Relaxed surfaces of NiCuS2 (R3m)

Miller indices refer to the conventional cell with roughly a = 3.5 Å, c = 17.7 Å. A slab's termination, or an adsorbate's site, needn't be the most stable one. Unless it was free, the lattice is the bulk crystal's, which may come from another functional.

A (10-14) slab (5 Cu, 5 Ni and 10 S atoms, net moment 5.1 μB), relaxed in r2SCAN+rVV10 with the first 8 atoms held:
20
Lattice="3.4529 0 0 0 7.114 0 0 0 25.2573" pbc="T T F"
Cu 1.726 3.762 10.758
S 0 0.114 12.023
Ni 1.726 1.609 12.215
S 0 3.341 12.246
Cu 0 5.438 13.234
S 1.726 1.79 14.5
Ni 0 3.285 14.691
S 1.726 5.017 14.723
S 0 4.063 7.086
S 0 6.976 7.42
Ni 1.726 5.467 7.463
Cu 0 2.106 8.09
S 1.726 1.717 9.659
S 1.726 5.623 9.704
Ni 0 7.093 9.743
Cu 1.726 7.072 15.675
Cu 0 1.479 16.682
Ni 1.726 5.014 17.083
S 0 3.57 17.215
S 0 6.552 17.442

A (31-42) slab (13 Cu, 13 Ni and 26 S atoms, net moment 9.3 μB), relaxed in r2SCAN+rVV10 with the first 18 atoms held:
52
Lattice="6.2198 0 0 2.386 11.8447 0 0 0 24.9117" pbc="T T F"
Cu 2.386 1.779 10.575
Ni 6.143 0.982 10.818
S 3.475 5.654 11.199
S 4.291 11.455 11.236
Cu 1.428 4.992 11.401
Ni 5.185 4.195 11.644
S 2.516 8.867 12.024
S 0.946 2.823 12.062
Cu 6.689 8.205 12.226
Ni 4.226 7.407 12.469
S 5.392 0.235 12.85
S 6.208 6.036 12.887
Cu 5.731 11.417 13.052
Ni 3.268 10.62 13.295
S 4.433 3.448 13.676
S 5.249 9.248 13.713
Cu 2.386 2.785 13.878
Ni 6.143 1.988 14.121
S 4.64 1.546 7.167
S 3.715 4.806 7.834
Ni 6.241 0.265 7.932
Cu 2.789 0.669 7.893
S 4.026 10.611 7.894
Ni 5.234 3.267 8.464
S 1.12 2.069 8.633
Cu 1.763 4.249 8.571
S 2.692 7.842 8.655
Ni 4.3 6.457 9.244
Cu 7.05 7.167 9.481
Cu 5.62 10.525 9.549
S 6.166 5.083 9.558
S 7.73 11.042 9.597
Ni 3.251 9.633 9.949
S 5.291 8.276 10.299
S 4.452 2.448 10.427
S 1.916 0.603 14.497
S 3.389 6.676 14.536
Cu 7.476 6.3 14.86
Ni 5.114 5.197 14.991
S 2.479 9.778 15.346
S 1.1 3.962 15.389
Cu 6.619 9.142 15.585
Ni 4.216 8.408 15.664
S 5.36 0.993 16.12
S 5.868 7.005 16.291
Cu 3.292 0.359 16.351
Ni 3.275 11.521 16.446
Cu 2.69 3.036 16.741
Ni 6.259 2.767 16.925
S 4.563 4.117 16.922
S 4.964 10.089 17.043
S 1.602 1.41 17.791

A (01-12) slab (4 Cu, 4 Ni and 8 S atoms, net moment 1.8 μB), relaxed in r2SCAN+rVV10 with the first 6 atoms held:
16
Lattice="3.4529 0 0 0 6.2198 0 0 0 24.6369" pbc="T T F"
S 0 6.208 10.468
S 1.726 3.475 10.595
Ni 0 4.226 11.902
Cu 0 0.469 12.735
S 1.726 5.249 13.3
S 0 2.516 13.428
S 1.726 0.732 7.591
Cu 0 2.071 7.91
S 0 4.247 7.854
Ni 1.726 5.132 9.04
Cu 1.726 1.428 9.814
Ni 1.726 3.216 14.621
Cu 1.726 5.682 15.554
S 1.726 1.604 16.158
Ni 0 2.777 16.359
S 0 4.815 16.656

A (21-31) slab (10 Cu, 10 Ni and 20 S atoms, net moment 8.2 μB), relaxed in r2SCAN+rVV10 with the first 16 atoms held:
40
Lattice="6.2198 0 0 -2.8753 8.6713 0 0 0 24.8807" pbc="T T F"
S 4.433 2.157 10.454
Cu 2.386 1.479 10.592
Ni -0.077 0.662 10.758
S -0.97 7.928 11.043
S 3.475 5.277 11.582
Cu 1.428 4.598 11.72
Ni -1.035 3.782 11.886
S 0.946 2.376 12.171
S 2.516 8.397 12.71
Cu 0.469 7.718 12.848
Ni -1.993 6.901 13.013
S -0.012 5.496 13.299
S 4.433 2.845 13.838
Cu 2.386 2.166 13.975
Ni -0.077 1.35 14.141
S -0.97 8.615 14.427
S 4.628 1.571 7.138
S -1.203 7.377 7.577
Ni -0.004 0.154 7.705
Cu 2.787 0.613 7.786
S 3.674 4.58 8.107
Ni -0.954 3.137 8.619
S 1.059 1.873 8.713
Cu 1.775 4.015 8.891
Cu 0.353 7.186 9.265
S 2.469 7.698 9.376
Ni -2.014 6.247 9.579
S -0.005 4.859 9.856
S 3.397 5.936 14.963
Ni -1.095 4.435 15.316
Cu 1.26 5.556 15.273
S 1.093 3.193 15.594
S 5.355 0.196 16.048
Cu 0.406 8.232 16.238
Ni -2.003 7.523 16.261
S -0.352 6.083 16.787
Cu 2.673 2.156 16.875
Ni 0.035 1.875 17.029
S 4.553 3.2 17.146
S 1.586 0.444 17.78

A (12-35) slab (10 Cu, 10 Ni and 20 S atoms, net moment 5.3 μB), relaxed in r2SCAN+rVV10 with the first 16 atoms held:
40
Lattice="6.2198 0 0 0.9584 9.0851 0 0 0 25.1915" pbc="T T F"
Ni 4.226 4.803 10.586
S 2.516 1.047 10.959
S 5.249 2.727 11.376
Cu 6.689 4.544 11.377
Ni 4.226 8.084 11.662
S 2.516 4.328 12.036
S 5.249 6.008 12.453
Cu 6.689 7.824 12.454
Ni 3.268 2.28 12.739
S 2.516 7.608 13.112
S 4.291 0.203 13.529
Cu 5.731 2.02 13.531
Ni 3.268 5.561 13.815
S 1.558 1.804 14.189
S 4.291 3.484 14.606
Cu 5.731 5.301 14.607
S 6.865 7.652 7.189
S 3.271 0.236 7.832
Cu 1.085 0.089 7.864
S 6.067 1.935 8.106
Ni 5.161 7.447 8.585
Cu 1.165 3.544 8.849
S 3.333 3.562 8.892
S 6.03 5.29 9.186
Cu 1.379 6.987 9.229
Ni 4.181 1.529 9.479
S 3.454 6.828 9.897
Cu 0.488 1.338 10.213
S 6.181 8.57 10.354
Ni 3.282 8.847 14.849
S 1.596 5.039 15.187
Ni 2.386 3.12 15.872
Cu 5.691 8.801 15.888
Ni 2.685 6.613 16.018
S 4.75 6.759 16.025
Cu 5.093 2.405 16.44
S 1.512 8.255 16.48
Ni 1.176 1.152 16.63
S 3.331 1.138 16.96
S 0.698 3.089 17.401

A (1 1 -2 18) slab (13 Cu, 13 Ni and 26 S atoms, net moment 8.1 μB), relaxed in r2SCAN+rVV10 with the first 20 atoms held:
52
Lattice="5.9806 0 0 1.9935 11.917 0 0 0 25.0647" pbc="T T F"
S 1.994 8.228 10.484
Ni 6.977 10.288 10.614
S 3.987 0.572 10.992
Cu 4.984 2.657 11.166
S 4.984 6.727 11.338
Ni 3.987 8.787 11.467
S 2.99 10.988 11.845
Cu 1.994 1.157 12.02
S 1.994 5.227 12.191
Ni 6.977 7.286 12.321
S 5.981 9.488 12.699
Cu 6.977 11.573 12.873
S 4.984 3.726 13.045
Ni 3.987 5.786 13.174
S 2.99 7.987 13.553
Cu 3.987 10.072 13.727
S 1.994 2.225 13.898
Ni 0.997 4.285 14.028
S 5.981 6.486 14.406
Cu 6.977 8.572 14.581
S 5.962 2.313 7.223
S 4.132 6.23 7.52
Ni 5.11 4.252 7.668
S 2.953 0.838 7.94
S 1.199 4.951 8.013
Ni 1.949 2.755 8.244
Cu 4.651 8.054 8.46
S 1.926 11.267 8.779
Cu 2.37 6.711 8.89
Ni 4.911 1.345 8.994
S 3.864 3.387 9.197
Cu 5.704 5.946 9.424
S 4.971 9.766 9.647
Ni 3.91 11.832 9.733
S 0.959 2.137 10.243
Cu 1.725 4.367 10.211
S 5.097 0.883 14.645
Ni 3.945 2.778 14.808
S 2.894 4.995 15.413
Cu 3.924 7.035 15.539
S 4.249 11.201 15.54
Ni 1.097 1.174 15.588
Cu 6.573 5.315 16.263
S 6.858 9.691 16.502
Ni 6.149 11.822 16.466
S 3.12 1.986 16.876
Cu 4.278 4.061 16.934
Ni 2.931 10.303 16.935
S 3.998 8.507 17.109
S 0.126 0.406 17.507
Cu 1.083 2.55 17.619
S 6.04 4.377 18.149

A (1 0 -1 10) slab (7 Cu, 7 Ni and 14 S atoms, net moment 4.7 μB), relaxed in r2SCAN+rVV10 with the first 9 atoms held:
28
Lattice="3.4529 0 0 0 11.5787 0 0 0 24.4522" pbc="T T F"
Ni 1.726 2.533 10.83
S 0 1.1 11.296
S 1.726 6.687 11.638
Cu 1.726 9.004 11.635
Ni 0 5.107 12.351
S 1.726 3.674 12.818
Cu 0 0 13.156
S 0 9.261 13.16
Ni 1.726 7.682 13.873
S 1.726 2.405 6.648
Cu 0 1.139 7.099
S 0 10.52 7.401
Ni 1.726 9.133 8.035
S 0 7.698 8.286
Cu 1.726 3.438 8.517
Ni 0 11.423 9.48
S 0 4.034 9.882
S 1.726 10.26 9.934
Cu 0 6.366 10.028
S 0 6.267 14.405
S 1.726 0.288 14.614
Cu 1.726 2.603 14.728
Ni 0 10.289 15.324
Cu 0 4.372 15.418
S 1.726 8.888 15.809
S 0 2.645 16.706
Ni 1.726 1.138 16.798
S 0 11.361 17.314

A (1 0 -1 13) slab (9 Cu, 9 Ni and 18 S atoms, net moment 5.8 μB), relaxed in r2SCAN+rVV10 with the first 12 atoms held:
36
Lattice="3.4529 0 0 -1.7265 14.2345 0 0 0 24.6583" pbc="T T F"
Ni 1.726 8.133 10.783
Cu 0 0.419 10.892
S 1.726 12.349 11.143
S 0 6.758 11.4
Ni 0 10.855 12.021
Cu 1.726 3.141 12.129
S 1.726 0.837 12.381
S 1.726 9.48 12.638
Ni 1.726 13.577 13.258
Cu 0 5.863 13.367
S 0 3.559 13.619
S 0 12.202 13.875
S 1.727 7.467 6.434
Cu 0 6.295 7.097
S 0 4.182 7.729
S 0 12.652 7.721
Cu 1.726 8.492 8.308
Ni 1.726 2.835 8.483
Ni 1.726 13.415 8.744
S 0 1.397 8.904
S 0 9.295 9.596
Cu 0 11.533 9.602
Ni 0 5.312 9.696
S 1.726 4.175 10.281
Ni 1.726 2.12 14.524
Cu 1.727 8.597 14.61
S 1.726 6.248 14.815
S 0 0.757 15.12
Ni 0 4.805 15.668
Cu 0 11.279 16.026
S 0 8.88 16.232
S 1.726 3.485 16.332
Cu 1.726 13.369 16.461
Ni 1.726 7.425 16.797
S 1.726 11.516 17.443
S 0 6.156 17.508

A (01-18) slab (12 Cu, 12 Ni and 24 S atoms, net moment 6.7 μB), relaxed in r2SCAN+rVV10 with the first 16 atoms held:
48
Lattice="6.9058 0 0 0 9.9146 0 0 0 23.3837" pbc="T T F"
S 0 2.986 10.624
S 3.453 2.986 10.624
Ni 0 0.541 10.669
Ni 3.453 0.541 10.669
S 0 8.18 10.944
S 3.453 8.18 10.944
Cu 1.726 4.491 10.983
Cu 5.179 4.491 10.983
S 1.726 0.581 12.401
S 5.179 0.581 12.401
Ni 1.726 8.05 12.446
Ni 5.179 8.05 12.446
S 1.726 5.775 12.721
S 5.179 5.775 12.721
Cu 0 2.086 12.76
Cu 3.453 2.086 12.76
S 0.018 7.589 6.875
S 3.451 7.598 6.869
S 3.497 3.24 7.393
S 6.87 3.229 7.411
Ni 3.503 5.378 7.499
Ni 6.861 5.373 7.487
Cu 5.192 8.786 7.692
Cu 1.734 8.745 7.769
S 1.728 5.289 8.716
Ni 1.735 2.97 8.836
Ni 5.172 2.906 8.89
S 5.186 5.507 8.887
S 1.731 0.636 9.113
S 5.177 0.584 9.119
Cu 3.558 7.23 9.066
Cu 6.853 7.203 9.077
Ni 6.896 4.536 12.986
Ni 3.474 5.687 14.079
S 3.17 3.561 14.348
S 6.7 8.156 14.33
S 3.204 7.997 14.392
Cu 4.944 9.545 14.606
Cu 1.441 9.67 14.599
S 6.736 3.152 14.663
Ni 4.803 3.303 15.661
Cu 6.79 6.407 15.699
Ni 1.64 3.303 15.869
S 4.72 5.483 15.996
Cu 2.468 6.643 16.02
S 4.316 1.193 16.051
S 2.204 1.143 16.158
S 1.202 5.182 16.949

A (02-27) slab (16 Cu, 16 Ni and 32 S atoms, net moment 11 μB), relaxed in r2SCAN+rVV10 with the first 24 atoms held:
64
Lattice="6.9058 0 0 1.7265 13.6942 0 0 0 24.3941" pbc="T T F"
S 1.726 2.503 10.744
S 5.179 2.503 10.744
Cu 1.726 6.729 10.93
Cu 5.179 6.729 10.93
Ni 1.726 10.577 10.891
Ni 5.179 10.577 10.891
S 3.453 5.204 11.185
S 6.906 5.204 11.185
S 1.726 8.589 12.031
S 5.179 8.589 12.031
Ni 3.453 2.969 12.178
Ni 6.906 2.969 12.178
Cu 1.726 12.814 12.216
Cu 5.179 12.814 12.216
S 3.453 11.289 12.471
S 6.906 11.289 12.471
S 3.453 0.98 13.317
S 6.906 0.98 13.317
Cu 3.453 5.206 13.503
Cu 6.906 5.206 13.503
Ni 3.453 9.054 13.465
Ni 6.906 9.054 13.465
S 1.726 3.68 13.758
S 5.179 3.68 13.758
S 1.728 0.308 7.229
S 5.178 0.302 7.233
Cu 3.455 1.642 7.762
Cu 6.904 1.644 7.752
S 3.453 3.782 8.239
S 6.906 3.782 8.235
Ni 3.454 12.133 8.52
Ni 6.905 12.132 8.525
S 1.726 6.576 8.584
S 5.18 6.576 8.584
Cu 3.453 7.87 8.974
Cu 6.906 7.865 8.998
S 3.452 10.039 9.408
S 6.906 10.037 9.421
Cu 1.721 0.731 9.526
Cu 5.185 0.728 9.53
Ni 1.726 4.445 9.574
Ni 5.179 4.445 9.573
S 1.729 12.758 9.908
S 5.177 12.758 9.908
S 3.455 7.132 14.418
Ni 1.728 1.402 14.692
Ni 5.178 1.407 14.692
S 6.907 7.037 14.701
Cu 3.438 11.166 14.823
Cu 6.926 11.15 14.815
S 1.736 9.653 15.156
S 5.172 9.675 15.159
Ni 1.858 7.512 15.739
Ni 5.051 7.526 15.736
S 3.415 13.043 15.9
S 6.944 13.027 15.898
Cu 1.744 3.769 16.087
Cu 5.183 3.777 16.085
Ni 3.458 0.403 16.209
Ni 6.901 0.534 16.283
S 3.464 2.415 16.658
S 6.915 2.556 16.771
S 2.406 5.762 16.937
S 4.519 5.77 16.931

A (01-11) slab (11 Cu, 11 Ni and 22 S atoms, net moment 6.7 μB), relaxed in r2SCAN+rVV10 with the first 17 atoms held:
44
Lattice="3.4529 0 0 -1.7265 17.9262 0 0 0 25.5" pbc="T T F"
S 0 0.653 10.804
Cu 0 13.769 11.001
S 0 15.9 11.362
Ni 0 5.064 11.55
S 1.726 12.437 11.787
Cu 0 7.628 11.984
S 0 9.758 12.345
Ni 1.726 16.849 12.533
S 1.726 6.295 12.77
Cu 0 1.486 12.967
S 0 3.617 13.327
Ni 1.726 10.707 13.516
S 1.726 0.154 13.752
Cu 1.726 13.271 13.95
S 1.726 15.401 14.31
Ni 1.726 4.565 14.499
S 0 11.938 14.735
S 0 4.506 7.499
S 1.726 0.97 7.844
Cu 0 2.347 7.882
S 1.726 16.258 8.511
Ni 1.726 5.36 8.671
S 0 12.782 8.862
Cu 1.726 14.137 8.97
S 1.726 10.189 9.454
Ni 0 17.3 9.558
S 0 6.641 9.753
Cu 1.726 8.077 9.781
Cu 1.726 1.943 9.921
S 1.726 4.034 10.505
Ni 0 11.183 10.539
Cu 1.726 7.094 14.911
S 1.726 9.26 15.265
Ni 0 16.184 15.488
Cu 1.726 0.839 15.918
S 0 6.214 16.038
S 1.726 3.022 16.26
Ni 0 4.17 16.311
Ni 0 10.195 16.349
Cu 0 12.559 16.966
S 1.726 17.915 17.045
S 0 14.68 17.344
Ni 1.726 15.857 17.253
S 1.726 11.061 17.626
